Relaxed structures from a DFT study of interstitial H in a stack of monoclinic HfO2(001) between TaC(001) electrodes

They can include metastable forms and reference structures, such as a clean host or a free molecule. Learned potentials proposed many of the starting structures, and made any amorphous part.

A periodic cell (C65HHf60O120Ta65), relaxed in r2SCAN:
311
Lattice="11.465 0 0 0.1213 11.555 0 0.0955 0.932 28.1631" pbc="T T T"
Ta 11.367 0.485 0.032
C 10.889 2.719 0.026
C 3.84 3.555 0.002
C 1.225 5.373 0
Ta 3.373 5.734 0.033
Ta 7.968 6.663 0.039
Ta 5.183 8.578 0.026
Ta 9.777 9.395 0.017
C 9.169 0.064 0.063
Ta 4.254 1.333 0.074
Ta 8.786 2.34 0.087
Ta 1.619 3.158 0.086
Ta 6.084 3.949 0.067
Ta 0.864 7.587 0.073
C 4.868 10.714 0.081
Ta 7.123 11.209 0.092
Ta 10.522 4.984 0.204
Ta 5.686 6.222 2.022
C 11.359 0.493 2.229
Ta 2.075 0.927 2.214
C 4.303 1.37 2.224
Ta 6.552 1.839 2.188
C 1.667 3.147 2.234
Ta 3.903 3.613 2.235
C 6.082 4.032 2.241
C 10.51 4.943 2.248
C 3.475 5.812 2.216
C 7.883 6.719 2.205
Ta 10.082 7.216 2.247
C 0.85 7.602 2.228
Ta 3.077 8.031 2.234
C 5.279 8.489 2.213
Ta 7.474 8.926 2.154
C 9.687 9.387 2.212
Ta 0.439 9.859 2.234
C 2.644 10.258 2.207
Ta 4.824 10.701 2.246
C 7.067 11.161 2.235
C 8.728 2.275 2.253
Ta 10.899 2.654 2.254
Ta 8.232 4.513 2.263
Ta 1.304 5.373 2.253
Ta 9.313 11.579 2.253
H 4.938 6.782 3.858
C 2.095 0.934 4.447
Ta 4.32 1.355 4.44
C 6.518 1.823 4.447
C 8.301 4.503 4.444
Ta 7.912 6.727 4.448
C 3.061 8.03 4.428
C 7.491 8.951 4.448
C 0.435 9.828 4.437
C 4.848 10.739 4.449
Ta 7.061 11.169 4.447
Ta 11.372 0.501 4.462
Ta 8.709 2.292 4.463
C 10.928 2.708 4.497
Ta 1.656 3.145 4.452
C 3.87 3.581 4.451
Ta 6.08 4.013 4.451
Ta 10.543 4.946 4.46
C 1.222 5.364 4.472
Ta 3.324 5.754 4.476
C 5.713 6.241 4.471
C 10.101 7.169 4.471
Ta 0.822 7.6 4.47
Ta 5.317 8.64 4.496
Ta 9.673 9.374 4.463
Ta 2.632 10.258 4.461
C 9.274 11.618 4.458
Ta 8.286 4.506 6.633
Ta 3.083 7.985 6.606
Ta 0.39 9.839 6.636
C 11.366 0.496 6.695
Ta 2.106 0.993 6.679
C 4.302 1.381 6.664
Ta 6.504 1.841 6.712
C 8.72 2.282 6.669
C 1.666 3.155 6.705
Ta 3.851 3.621 6.667
C 6.074 4.05 6.653
C 10.503 4.945 6.706
Ta 1.261 5.333 6.701
C 3.457 5.813 6.691
Ta 5.685 6.272 6.743
C 7.878 6.719 6.652
Ta 10.043 7.178 6.716
C 0.829 7.597 6.675
C 5.279 8.501 6.676
Ta 7.501 8.952 6.744
C 9.684 9.395 6.663
C 2.642 10.258 6.668
Ta 4.892 10.71 6.651
C 7.07 11.178 6.652
Ta 9.277 11.603 6.668
Ta 10.928 2.71 6.783
Ta 2.629 10.174 8.72
Ta 4.253 1.285 8.834
Ta 8.717 2.305 8.82
Ta 6.036 3.991 8.813
C 8.288 4.494 8.833
Ta 7.874 6.582 8.823
Ta 0.859 7.6 8.818
C 3.041 8.021 8.839
Ta 5.232 8.563 8.81
Ta 9.756 9.493 8.822
Ta 7.085 11.262 8.807
Ta 11.427 0.493 8.851
C 2.149 0.934 8.928
C 6.483 1.845 8.936
Ta 1.696 3.195 8.907
C 3.854 3.594 8.869
Ta 10.52 4.938 8.864
Ta 3.428 5.853 8.882
C 0.459 9.827 8.858
C 4.834 10.695 8.913
C 9.302 11.636 8.909
C 1.245 5.383 8.977
C 5.665 6.242 8.993
C 10.024 7.147 9.006
C 7.507 9.017 8.976
C 10.902 2.715 9.169
O 4.399 1.458 10.947
O 7.82 6.525 10.925
O 0.291 7.708 10.905
O 8.402 2.444 10.972
O 5.696 8.408 10.956
O 9.682 9.641 11.013
O 0.926 11.672 10.988
Hf 6.408 1.878 11.134
O 1.718 2.961 11.129
O 6.044 4.004 11.131
O 3.712 5.689 11.053
O 7.086 11.382 11.061
Hf 5.793 6.027 11.153
Hf 7.546 9.451 11.17
O 10.306 5.056 11.301
O 2.959 8.762 11.283
Hf 10.187 3.014 11.414
Hf 9.8 7.012 11.375
Hf 2.54 1.061 11.633
Hf 10.954 10.849 12.014
Hf 2.688 4.386 12.222
Hf 1.566 7.943 12.315
O 10.277 1.181 12.407
Hf 4.513 9.12 12.422
O 8.439 8.253 12.589
O 3.615 10.938 12.627
O 1.691 6.018 12.783
O 3.253 2.507 13.187
O 5.427 7.227 13.212
O 0.79 9.642 13.181
O 6.401 9.816 13.307
O 1.489 0.654 13.504
O 6.018 1.562 13.53
O 9.224 3.164 13.473
O 11.016 7.314 13.483
O 4.189 4.841 13.643
O 1.056 3.883 13.783
O 8.11 6.081 13.921
O 3.222 8.479 13.905
O 10.148 10.783 13.936
Hf 7.307 7.883 14.199
Hf 9.535 1.265 14.341
Hf 4.919 3.099 14.41
Hf 2.469 10.569 14.37
Hf 0.421 5.73 14.471
Hf 6.263 11.358 14.692
Hf 1.689 2.251 14.759
Hf 4.136 6.65 14.818
Hf 10.836 9.04 14.819
Hf 8.495 4.441 14.857
O 11.179 1.801 15.219
O 6.546 3.995 15.207
O 4.306 11.071 15.167
O 2.084 6.344 15.31
O 8.893 8.617 15.253
O 8.152 11.768 15.483
O 10.455 4.774 15.687
O 3.568 2.48 15.781
O 5.975 7.025 15.794
O 1.291 9.418 15.764
O 6.606 9.608 16.024
O 8.896 2.572 16.064
O 11.276 7.22 16.122
O 2.083 11.883 16.058
O 4.334 4.999 16.232
O 5.789 1.054 16.421
O 3.675 7.875 16.543
O 1.3 3.317 16.581
O 10.487 10.139 16.6
O 8.21 5.459 16.72
Hf 3.833 0.57 17.012
Hf 10.757 2.912 17.014
Hf 1.691 7.537 17.042
Hf 8.481 9.778 16.965
Hf 6.197 5.208 17.098
Hf 7.537 1.598 17.325
Hf 9.935 6.237 17.443
Hf 5.387 8.524 17.395
Hf 0.78 10.824 17.41
Hf 3.03 3.946 17.468
O 11.213 1.082 17.77
O 8.964 8.002 17.824
O 4.463 10.341 17.802
O 6.67 3.388 17.858
O 2.156 5.772 17.912
O 8.561 11.484 18.239
O 3.883 2.213 18.36
O 10.832 4.547 18.37
O 6.264 6.835 18.439
O 1.71 9.153 18.398
O 9.277 2.486 18.646
O 2.477 11.694 18.622
O 0.149 7.106 18.748
O 7.051 9.401 18.653
O 4.758 4.75 18.825
O 6.477 1.245 19.163
O 4.297 8.195 19.219
O 1.958 3.621 19.258
O 8.91 5.93 19.341
O 11.243 10.534 19.255
Hf 10.128 0.762 19.58
Hf 3.366 10.007 19.623
Hf 5.639 3.055 19.69
Hf 1.074 5.437 19.687
Hf 7.936 7.724 19.68
Hf 2.388 1.767 19.985
Hf 9.36 4.094 20.031
Hf 7.101 11.028 20.015
Hf 4.816 6.447 20.124
Hf 0.184 8.735 20.11
O 0.379 1.485 20.383
O 9.648 8.52 20.393
O 5.104 10.706 20.429
O 7.376 3.672 20.547
O 2.824 6.051 20.54
O 4.267 2.079 20.933
O 8.972 11.28 20.883
O 11.234 4.377 20.987
O 6.702 6.669 21.085
O 2.092 9.016 21.055
O 9.587 2.197 21.244
O 2.797 11.48 21.196
O 7.35 9.18 21.277
O 0.572 6.825 21.385
O 5.17 4.479 21.538
O 2.013 2.791 21.835
O 4.412 7.598 21.834
O 6.733 12.187 21.864
O 9.034 4.94 21.976
O 11.259 9.731 21.982
Hf 4.718 11.804 22.193
Hf 11.467 2.477 22.256
Hf 2.465 7.176 22.322
Hf 9.206 9.495 22.27
Hf 7.082 4.751 22.381
Hf 8.305 1.439 22.631
Hf 3.674 3.471 22.619
Hf 10.8 5.715 22.716
Hf 1.555 10.529 22.674
O 9.651 7.471 22.799
Hf 6.149 8.154 22.769
O 3.136 5.421 23.145
O 0.607 12.286 23.096
O 5.299 10.087 23.176
O 4.543 1.863 23.515
O 7.25 3.042 23.494
O 9.163 11.294 23.46
O 0.228 4.038 23.572
O 6.937 6.344 23.717
O 2.426 8.834 23.726
O 3.24 11.417 23.696
O 9.943 2.151 23.856
O 7.849 9.002 23.88
O 1.04 6.659 24.054
O 4.967 7.927 24.421
O 2.776 3.322 24.523
O 9.822 5.391 24.613
Hf 8.807 7.126 24.643
O 0.59 10.336 24.596
Hf 4.063 9.774 24.803
Hf 10.703 11.809 24.814
Hf 2.26 5.23 25.027
Hf 3.252 1.452 25.175
Hf 0.698 8.435 25.161
O 10.313 8.16 25.292
Hf 10.624 3.549 25.422
Hf 6.777 2.71 25.91
Hf 5.677 6.676 25.874
Hf 7.618 10.156 25.875
O 7.249 12.167 25.917
O 11.377 1.656 25.993
O 6.19 4.749 25.988
O 3.592 6.345 25.99
O 4.764 2.139 26.122
O 8.762 3.161 26.12
O 0.924 4.349 26.137
O 7.562 7.752 26.096
O 5.583 9.819 26.073
O 9.626 10.64 26.056
O 3.104 11.175 26.083
C 2.209 1.873 28.017
C 5.728 7.134 28.034
C 6.643 2.732 28.121
C 8.425 5.442 28.146
C 3.17 8.966 28.081
C 7.594 9.909 28.072
C 0.548 10.764 28.097
C 10.199 8.095 28.155
Ta 2.718 11.198 28.156

A periodic cell (C65HHf60O120Ta65), relaxed in r2SCAN:
311
Lattice="11.465 0 0 0.1213 11.555 0 0.0955 0.932 28.1631" pbc="T T T"
Ta 11.363 0.485 0.03
C 10.882 2.723 0.02
C 3.835 3.557 -0.002
Ta 3.379 5.733 0.044
Ta 5.178 8.573 0.034
Ta 9.772 9.39 0.013
C 9.163 0.069 0.061
Ta 4.244 1.345 0.067
Ta 8.782 2.344 0.088
Ta 1.606 3.161 0.081
Ta 6.087 3.955 0.086
Ta 7.943 6.663 0.056
Ta 0.862 7.588 0.066
C 4.863 10.72 0.076
Ta 7.116 11.219 0.085
Ta 10.504 4.992 0.201
Ta 5.644 6.264 2.118
C 11.355 0.493 2.227
Ta 2.071 0.936 2.21
C 4.299 1.371 2.218
Ta 6.551 1.828 2.188
Ta 10.896 2.655 2.25
C 1.658 3.145 2.231
Ta 3.89 3.604 2.231
C 6.069 4.04 2.244
C 10.5 4.944 2.245
Ta 1.292 5.366 2.246
C 3.458 5.811 2.197
C 7.871 6.725 2.214
Ta 10.085 7.216 2.246
C 0.842 7.604 2.223
Ta 3.062 8.027 2.236
C 5.272 8.503 2.198
Ta 7.49 8.937 2.151
C 9.688 9.39 2.209
Ta 0.429 9.859 2.23
C 2.637 10.261 2.2
Ta 4.823 10.704 2.236
C 7.067 11.163 2.233
Ta 9.306 11.581 2.25
C 8.723 2.276 2.255
Ta 8.227 4.515 2.272
C 2.096 0.932 4.444
Ta 4.32 1.349 4.442
Ta 1.653 3.138 4.447
C 3.87 3.578 4.443
Ta 6.081 4.007 4.435
Ta 3.323 5.747 4.386
C 5.71 6.234 4.402
Ta 7.913 6.723 4.439
C 3.058 8.028 4.416
Ta 5.315 8.637 4.407
C 7.491 8.947 4.439
C 0.435 9.826 4.436
C 4.848 10.735 4.439
Ta 11.373 0.495 4.459
C 6.52 1.82 4.45
Ta 8.712 2.29 4.465
C 10.929 2.705 4.494
C 8.302 4.498 4.453
Ta 10.542 4.945 4.464
C 1.222 5.361 4.464
C 10.101 7.166 4.472
Ta 0.823 7.6 4.473
Ta 9.674 9.371 4.462
Ta 2.631 10.26 4.461
Ta 7.062 11.166 4.451
C 9.275 11.615 4.456
H 4.932 6.767 5.017
Ta 8.294 4.5 6.641
Ta 3.104 7.975 6.602
Ta 0.399 9.831 6.635
Ta 4.896 10.699 6.643
C 7.072 11.171 6.649
C 11.37 0.491 6.694
Ta 2.112 0.985 6.676
C 4.306 1.375 6.659
Ta 6.505 1.843 6.71
C 8.726 2.275 6.671
C 1.675 3.153 6.702
Ta 3.858 3.629 6.662
C 6.088 4.034 6.656
C 10.512 4.942 6.705
Ta 1.268 5.334 6.696
C 3.476 5.808 6.672
C 7.896 6.709 6.656
Ta 10.042 7.171 6.716
C 0.838 7.591 6.672
C 5.288 8.481 6.655
Ta 7.492 8.939 6.743
C 9.687 9.387 6.661
C 2.65 10.251 6.66
Ta 9.282 11.597 6.666
Ta 10.935 2.709 6.782
Ta 5.738 6.23 6.83
Ta 2.637 10.168 8.713
Ta 4.262 1.274 8.827
Ta 8.724 2.294 8.821
Ta 6.044 3.988 8.831
C 8.3 4.485 8.842
Ta 7.886 6.577 8.839
Ta 0.872 7.594 8.814
C 3.051 8.012 8.83
Ta 5.24 8.556 8.813
Ta 9.765 9.488 8.819
Ta 7.093 11.245 8.802
Ta 11.433 0.487 8.85
C 2.157 0.929 8.924
C 6.49 1.831 8.934
Ta 1.703 3.192 8.904
C 3.861 3.59 8.862
Ta 10.533 4.931 8.865
Ta 3.436 5.846 8.891
C 0.467 9.821 8.857
C 4.841 10.685 8.906
C 9.308 11.629 8.908
C 1.257 5.377 8.975
C 5.676 6.235 9.01
C 10.037 7.142 9.006
C 7.514 9.007 8.976
C 10.91 2.708 9.171
O 4.405 1.447 10.943
O 7.835 6.52 10.939
O 0.305 7.702 10.901
O 8.406 2.432 10.973
O 5.704 8.406 10.959
O 9.692 9.63 11.012
O 0.932 11.667 10.986
Hf 6.412 1.869 11.134
O 1.731 2.958 11.124
O 6.049 3.99 11.133
O 3.715 5.682 11.057
O 7.094 11.373 11.058
Hf 5.8 6.022 11.151
Hf 7.554 9.443 11.172
O 10.318 5.053 11.301
O 2.969 8.755 11.281
Hf 10.189 3.011 11.414
Hf 9.813 7.012 11.379
Hf 2.546 1.058 11.631
Hf 10.959 10.846 12.012
Hf 2.692 4.381 12.226
Hf 1.575 7.941 12.315
O 10.286 1.18 12.408
Hf 4.52 9.118 12.424
O 8.45 8.254 12.596
O 3.617 10.934 12.626
O 1.697 6.016 12.786
O 3.257 2.502 13.186
O 5.43 7.229 13.219
O 0.793 9.639 13.179
O 6.407 9.815 13.307
O 1.493 0.651 13.502
O 6.022 1.556 13.529
O 9.225 3.16 13.473
O 11.019 7.311 13.48
O 4.194 4.837 13.646
O 1.06 3.88 13.782
O 8.111 6.079 13.924
O 3.224 8.479 13.906
O 10.15 10.781 13.934
Hf 7.31 7.881 14.2
Hf 9.538 1.263 14.34
Hf 4.923 3.094 14.409
Hf 2.472 10.566 14.37
Hf 0.424 5.728 14.47
Hf 6.267 11.355 14.693
Hf 1.692 2.247 14.759
Hf 4.138 6.648 14.82
Hf 10.837 9.038 14.818
Hf 8.498 4.438 14.857
O 11.182 1.799 15.219
O 6.548 3.991 15.209
O 4.308 11.069 15.167
O 2.087 6.342 15.311
O 8.896 8.614 15.257
O 8.156 11.766 15.484
O 10.458 4.771 15.686
O 3.57 2.479 15.781
O 5.978 7.023 15.798
O 1.292 9.417 15.762
O 6.608 9.606 16.025
O 8.899 2.57 16.064
O 11.277 7.219 16.12
O 2.086 11.881 16.057
O 4.335 5 16.234
O 5.791 1.054 16.42
O 3.676 7.875 16.543
O 1.302 3.315 16.581
O 10.489 10.139 16.599
O 8.212 5.456 16.721
Hf 3.835 0.569 17.011
Hf 10.759 2.911 17.014
Hf 1.692 7.536 17.041
Hf 8.483 9.777 16.965
Hf 6.199 5.207 17.099
Hf 7.538 1.597 17.325
Hf 9.936 6.236 17.443
Hf 5.389 8.522 17.396
Hf 0.781 10.823 17.409
Hf 3.032 3.946 17.468
O 11.214 1.082 17.77
O 8.966 8.002 17.826
O 4.466 10.341 17.803
O 6.673 3.387 17.86
O 2.157 5.772 17.913
O 8.562 11.484 18.239
O 3.884 2.213 18.36
O 10.833 4.547 18.37
O 6.266 6.834 18.442
O 1.711 9.153 18.398
O 9.278 2.486 18.647
O 2.478 11.694 18.621
O 0.15 7.106 18.748
O 7.053 9.4 18.654
O 4.759 4.749 18.826
O 6.478 1.244 19.162
O 4.297 8.194 19.218
O 1.958 3.62 19.257
O 8.911 5.929 19.342
O 11.243 10.533 19.254
Hf 10.128 0.761 19.58
Hf 3.367 10.006 19.622
Hf 5.64 3.054 19.69
Hf 1.074 5.436 19.687
Hf 7.938 7.723 19.68
Hf 2.388 1.767 19.985
Hf 9.36 4.094 20.031
Hf 7.101 11.027 20.015
Hf 4.816 6.447 20.124
Hf 0.184 8.734 20.11
O 0.379 1.485 20.383
O 9.649 8.518 20.396
O 5.104 10.705 20.43
O 7.376 3.67 20.549
O 2.824 6.05 20.542
O 4.266 2.079 20.933
O 8.972 11.278 20.882
O 11.233 4.377 20.987
O 6.703 6.669 21.086
O 2.091 9.016 21.055
O 9.587 2.196 21.245
O 2.797 11.48 21.194
O 7.35 9.179 21.279
O 0.572 6.826 21.386
O 5.17 4.48 21.538
O 2.012 2.793 21.835
O 4.412 7.6 21.833
O 6.733 12.188 21.864
O 9.034 4.94 21.977
O 11.259 9.732 21.982
Hf 4.718 11.804 22.192
Hf 11.466 2.478 22.257
Hf 2.465 7.177 22.322
Hf 9.206 9.495 22.272
Hf 7.082 4.754 22.381
Hf 8.303 1.442 22.632
Hf 3.673 3.473 22.618
Hf 10.798 5.716 22.718
Hf 1.554 10.531 22.673
O 9.65 7.472 22.803
Hf 6.15 8.153 22.769
O 3.139 5.424 23.148
O 0.606 12.288 23.096
O 5.3 10.088 23.178
O 4.542 1.865 23.513
O 7.247 3.045 23.498
O 9.161 11.296 23.459
O 0.224 4.038 23.572
O 6.939 6.347 23.716
O 2.426 8.835 23.724
O 3.239 11.418 23.693
O 9.94 2.153 23.857
O 7.848 9.003 23.884
O 1.042 6.659 24.055
O 4.964 7.924 24.418
O 2.776 3.325 24.521
O 9.822 5.394 24.617
Hf 8.805 7.129 24.649
O 0.589 10.338 24.595
Hf 4.061 9.774 24.8
Hf 10.7 11.81 24.814
Hf 2.264 5.234 25.03
Hf 3.252 1.455 25.171
Hf 0.697 8.437 25.158
O 10.313 8.163 25.294
Hf 10.624 3.551 25.424
Hf 6.773 2.722 25.911
Hf 5.675 6.686 25.88
Hf 7.611 10.161 25.875
O 7.242 12.171 25.916
O 11.373 1.657 25.992
O 6.188 4.763 25.993
O 3.592 6.353 25.996
O 4.762 2.148 26.118
O 8.758 3.169 26.121
O 0.928 4.347 26.134
O 7.557 7.75 26.103
O 5.578 9.807 26.075
O 9.621 10.64 26.054
O 3.105 11.177 26.079
C 2.203 1.874 28.012
C 6.636 2.742 28.121
C 5.718 7.142 28.051
C 3.16 8.97 28.075
C 7.59 9.914 28.071
C 0.543 10.766 28.095
Ta 2.713 11.203 28.149
C 8.413 5.445 28.157
C 1.313 6.307 28.158
C 10.187 8.096 28.155

A periodic cell (C65HHf60O120Ta65), relaxed in r2SCAN:
311
Lattice="11.465 0 0 0.1213 11.555 0 0.0955 0.932 28.1631" pbc="T T T"
Ta 11.369 0.491 0.03
C 10.89 2.724 0.018
C 3.843 3.56 0.006
C 1.227 5.378 0.001
Ta 3.388 5.735 0.045
Ta 5.183 8.574 0.035
Ta 9.78 9.395 0.011
C 9.167 0.07 0.061
Ta 4.25 1.347 0.068
Ta 8.789 2.345 0.087
Ta 1.612 3.163 0.085
Ta 6.096 3.957 0.086
Ta 7.949 6.664 0.057
Ta 0.868 7.588 0.06
C 4.868 10.722 0.075
Ta 7.118 11.219 0.087
Ta 10.516 4.989 0.2
Ta 5.633 6.258 2.118
C 11.359 0.496 2.228
Ta 2.078 0.94 2.213
C 4.303 1.376 2.222
Ta 6.549 1.83 2.189
Ta 10.907 2.656 2.246
C 1.67 3.152 2.236
Ta 3.896 3.606 2.239
C 6.083 4.043 2.243
C 10.518 4.944 2.243
C 3.469 5.824 2.212
C 7.886 6.719 2.201
Ta 10.106 7.226 2.232
C 0.85 7.606 2.219
Ta 3.056 8.039 2.218
C 5.266 8.503 2.196
Ta 7.491 8.929 2.171
C 9.69 9.391 2.207
Ta 0.431 9.866 2.229
C 2.637 10.268 2.199
Ta 4.825 10.711 2.235
C 7.068 11.159 2.233
Ta 9.307 11.576 2.247
C 8.73 2.274 2.252
Ta 8.247 4.514 2.266
Ta 1.321 5.37 2.259
C 2.094 0.94 4.444
Ta 4.321 1.339 4.444
C 6.519 1.816 4.449
Ta 6.096 4.009 4.431
C 8.313 4.486 4.447
Ta 3.431 5.833 4.424
C 5.64 6.213 4.396
Ta 8.024 6.71 4.396
C 3.042 8.043 4.418
Ta 5.226 8.623 4.402
C 7.477 8.93 4.434
C 0.434 9.833 4.435
C 4.838 10.733 4.438
Ta 11.369 0.516 4.459
Ta 8.716 2.281 4.466
C 10.937 2.708 4.494
Ta 1.662 3.163 4.45
C 3.882 3.594 4.45
Ta 10.532 4.922 4.459
C 1.245 5.37 4.468
C 10.119 7.164 4.466
Ta 0.819 7.583 4.478
Ta 9.685 9.386 4.458
Ta 2.626 10.253 4.458
Ta 7.057 11.157 4.45
C 9.272 11.612 4.456
H 6.15 6.975 5.061
Ta 8.28 4.517 6.636
C 7.873 6.701 6.644
Ta 3.086 7.987 6.616
Ta 0.383 9.829 6.633
Ta 4.891 10.704 6.643
C 7.065 11.165 6.646
C 11.364 0.494 6.693
Ta 2.109 0.987 6.672
C 4.302 1.375 6.66
Ta 6.501 1.844 6.707
C 8.72 2.274 6.669
C 1.672 3.155 6.705
Ta 3.863 3.619 6.667
C 6.08 4.028 6.657
C 10.511 4.942 6.705
Ta 1.287 5.344 6.687
C 3.454 5.807 6.686
Ta 10.057 7.179 6.727
C 0.834 7.592 6.671
C 5.271 8.476 6.654
Ta 7.498 8.925 6.725
C 9.678 9.384 6.658
C 2.639 10.256 6.663
Ta 9.272 11.582 6.665
Ta 10.926 2.711 6.785
Ta 5.637 6.201 6.845
Ta 2.629 10.168 8.716
Ta 11.43 0.492 8.847
Ta 4.25 1.275 8.828
Ta 8.723 2.289 8.818
Ta 6.043 3.988 8.835
C 8.291 4.487 8.837
Ta 7.875 6.584 8.834
Ta 0.856 7.59 8.817
C 3.04 8.014 8.842
Ta 5.23 8.556 8.811
Ta 9.756 9.492 8.818
Ta 7.075 11.239 8.797
C 2.148 0.928 8.922
C 6.485 1.828 8.932
Ta 1.691 3.196 8.905
C 3.854 3.586 8.87
Ta 10.516 4.926 8.861
Ta 3.431 5.848 8.902
C 0.457 9.823 8.856
C 4.835 10.684 8.906
C 9.299 11.629 8.904
C 1.244 5.376 8.971
C 5.666 6.233 9.016
C 10.026 7.141 9.005
C 7.505 9.002 8.966
C 10.904 2.707 9.168
O 4.399 1.443 10.944
O 7.826 6.521 10.936
O 0.295 7.704 10.905
O 8.401 2.43 10.971
O 5.697 8.406 10.958
O 9.683 9.636 11.009
O 0.931 11.662 10.989
Hf 6.407 1.865 11.132
O 1.722 2.955 11.128
O 6.044 3.988 11.135
O 3.705 5.685 11.063
O 7.085 11.369 11.055
Hf 5.794 6.02 11.155
Hf 7.548 9.44 11.168
O 10.308 5.051 11.306
O 2.962 8.758 11.285
Hf 10.183 3.009 11.414
Hf 9.804 7.007 11.379
Hf 2.541 1.056 11.635
Hf 10.956 10.843 12.013
Hf 2.684 4.378 12.228
Hf 1.569 7.939 12.317
O 10.282 1.177 12.407
Hf 4.515 9.117 12.425
O 8.446 8.254 12.594
O 3.615 10.934 12.629
O 1.688 6.013 12.785
O 3.254 2.5 13.188
O 5.427 7.227 13.219
O 0.79 9.637 13.182
O 6.404 9.813 13.309
O 1.489 0.649 13.505
O 6.019 1.554 13.53
O 9.222 3.158 13.472
O 11.014 7.31 13.483
O 4.189 4.836 13.646
O 1.059 3.879 13.786
O 8.11 6.078 13.922
O 3.221 8.477 13.908
O 10.148 10.779 13.935
Hf 7.308 7.88 14.2
Hf 9.536 1.261 14.341
Hf 4.921 3.093 14.408
Hf 2.47 10.564 14.372
Hf 0.421 5.727 14.472
Hf 6.264 11.353 14.694
Hf 1.69 2.245 14.762
Hf 4.136 6.647 14.82
Hf 10.835 9.036 14.819
Hf 8.495 4.437 14.857
O 11.179 1.798 15.22
O 6.546 3.99 15.208
O 4.306 11.068 15.169
O 2.084 6.342 15.311
O 8.893 8.614 15.257
O 8.153 11.765 15.485
O 10.455 4.769 15.687
O 3.569 2.478 15.782
O 5.976 7.023 15.798
O 1.29 9.415 15.765
O 6.606 9.606 16.026
O 8.896 2.569 16.064
O 11.275 7.217 16.122
O 2.084 11.88 16.059
O 4.333 5 16.235
O 5.79 1.052 16.421
O 3.674 7.874 16.544
O 1.3 3.313 16.583
O 10.487 10.137 16.601
O 8.21 5.455 16.721
Hf 3.834 0.568 17.012
Hf 10.756 2.91 17.015
Hf 1.69 7.535 17.042
Hf 8.481 9.776 16.966
Hf 6.197 5.207 17.099
Hf 7.537 1.596 17.326
Hf 9.934 6.235 17.444
Hf 5.388 8.522 17.396
Hf 0.779 10.822 17.41
Hf 3.03 3.945 17.469
O 11.211 1.08 17.77
O 8.963 8 17.826
O 4.464 10.34 17.804
O 6.671 3.386 17.86
O 2.156 5.771 17.913
O 8.561 11.483 18.241
O 3.883 2.213 18.361
O 10.831 4.546 18.37
O 6.264 6.833 18.442
O 1.71 9.152 18.399
O 9.276 2.486 18.647
O 2.477 11.694 18.622
O 0.148 7.105 18.749
O 7.051 9.4 18.655
O 4.758 4.749 18.827
O 6.477 1.244 19.163
O 4.296 8.194 19.219
O 1.958 3.621 19.259
O 8.91 5.929 19.343
O 11.244 10.534 19.257
Hf 10.127 0.761 19.58
Hf 3.367 10.006 19.623
Hf 5.639 3.054 19.691
Hf 1.074 5.436 19.688
Hf 7.937 7.724 19.681
Hf 2.387 1.767 19.985
Hf 9.359 4.093 20.032
Hf 7.101 11.027 20.016
Hf 4.816 6.446 20.125
Hf 0.184 8.733 20.111
O 0.378 1.487 20.382
O 9.648 8.521 20.394
O 5.104 10.706 20.431
O 7.375 3.671 20.549
O 2.824 6.05 20.543
O 4.266 2.08 20.933
O 8.972 11.277 20.883
O 11.232 4.377 20.987
O 6.702 6.668 21.087
O 2.091 9.016 21.056
O 9.585 2.196 21.245
O 2.797 11.48 21.195
O 7.35 9.179 21.278
O 0.571 6.826 21.387
O 5.169 4.48 21.538
O 2.012 2.792 21.836
O 4.412 7.6 21.833
O 6.733 12.188 21.865
O 9.034 4.937 21.978
O 11.26 9.729 21.985
Hf 4.718 11.806 22.193
Hf 11.465 2.479 22.256
Hf 2.465 7.178 22.322
Hf 9.206 9.495 22.272
Hf 7.081 4.754 22.382
Hf 8.304 1.442 22.634
Hf 3.672 3.475 22.619
Hf 10.798 5.716 22.717
Hf 1.555 10.532 22.674
O 9.645 7.469 22.797
Hf 6.15 8.154 22.769
O 3.141 5.426 23.149
O 0.604 12.287 23.093
O 5.3 10.089 23.178
O 4.542 1.867 23.514
O 7.247 3.045 23.5
O 9.162 11.296 23.46
O 0.224 4.039 23.572
O 6.94 6.347 23.716
O 2.427 8.836 23.725
O 3.24 11.42 23.694
O 9.941 2.154 23.857
O 7.847 9.005 23.882
O 1.044 6.661 24.054
O 4.966 7.925 24.419
O 2.778 3.328 24.523
O 9.825 5.397 24.618
Hf 8.806 7.13 24.646
O 0.595 10.343 24.598
Hf 4.064 9.776 24.801
Hf 10.703 11.812 24.815
Hf 2.268 5.239 25.032
Hf 3.254 1.458 25.173
Hf 0.699 8.439 25.157
O 10.312 8.173 25.279
Hf 10.628 3.553 25.424
Hf 6.777 2.722 25.911
Hf 5.68 6.689 25.882
Hf 7.614 10.161 25.873
O 7.245 12.172 25.916
O 11.38 1.659 25.99
O 6.193 4.765 25.994
O 3.597 6.354 26
O 4.764 2.153 26.119
O 8.763 3.168 26.119
O 0.93 4.354 26.135
O 7.562 7.754 26.1
O 5.582 9.809 26.075
O 9.623 10.643 26.055
O 3.11 11.18 26.079
C 2.21 1.878 28.012
C 6.641 2.741 28.121
C 5.728 7.144 28.051
C 10.197 8.098 28.146
C 3.164 8.972 28.069
C 7.594 9.914 28.074
C 0.546 10.769 28.091
Ta 2.716 11.206 28.147
C 8.419 5.444 28.152
